Relaxed surfaces of Ni2As (P4/nmm)

Miller indices refer to the conventional cell with roughly a = 3.6 Å, c = 5.8 Å. A slab's termination, or an adsorbate's site, needn't be the most stable one. Unless it was free, the lattice is the bulk crystal's, which may come from another functional.

A (001) slab (4 As and 8 Ni atoms), relaxed in RPBE with the first 4 atoms held:
12
Lattice="3.6436 0 0 0 3.6436 0 0 0 23.8967" pbc="T T F"
As 1.822 0 10.585
Ni 0 1.822 10.986
Ni 1.822 0 12.911
As 0 1.822 13.311
Ni 1.822 0 7.213
As 0 1.822 7.267
Ni 0 0 9.01
Ni 1.822 1.822 9.01
Ni 0 0 14.887
Ni 1.822 1.822 14.887
As 1.822 0 16.63
Ni 0 1.822 16.684

A (001) slab with CO added as an adsorbate (8 As, 1 C, 16 Ni and 1 O atoms), relaxed in RPBE with the first 16 atoms held:
26
Lattice="3.6436 3.6436 0 -3.6436 3.6436 0 0 0 23.8967" pbc="T T F"
As 0 1.822 6.017
Ni -1.822 3.644 5.963
Ni 1.822 3.644 5.963
As 0 5.465 6.017
Ni 0 0 7.76
Ni -1.822 1.822 7.76
Ni 1.822 1.822 7.76
Ni 0 3.644 7.76
As -1.822 3.644 9.335
As 1.822 3.644 9.335
Ni 0 1.822 9.736
Ni 0 5.465 9.736
Ni -1.822 3.644 11.661
Ni 1.822 3.644 11.661
As 0 1.822 12.061
As 0 5.465 12.061
Ni 0 3.662 13.639
Ni -1.803 5.466 13.638
Ni 1.803 5.466 13.638
Ni 0 7.269 13.638
As -1.822 3.644 15.326
As 1.822 3.644 15.326
Ni 0 1.822 15.372
Ni 0 5.467 15.675
C 0 5.465 17.457
O 0 5.462 18.613

A (001) slab (8 As and 16 Ni atoms), relaxed in RPBE with the first 16 atoms held:
24
Lattice="3.6436 3.6436 0 -3.6436 3.6436 0 0 0 23.8967" pbc="T T F"
As 0 1.822 6.017
Ni -1.822 3.644 5.963
Ni 1.822 3.644 5.963
As 0 5.465 6.017
Ni 0 0 7.76
Ni -1.822 1.822 7.76
Ni 1.822 1.822 7.76
Ni 0 3.644 7.76
As -1.822 3.644 9.335
As 1.822 3.644 9.335
Ni 0 1.822 9.736
Ni 0 5.465 9.736
Ni -1.822 3.644 11.661
Ni 1.822 3.644 11.661
As 0 1.822 12.061
As 0 5.465 12.061
Ni 0 0 13.634
Ni -1.821 1.822 13.634
Ni 1.821 1.822 13.634
Ni 0 3.643 13.634
Ni 0 1.822 15.428
As -1.822 3.644 15.384
As 1.822 3.644 15.384
Ni 0 5.466 15.433
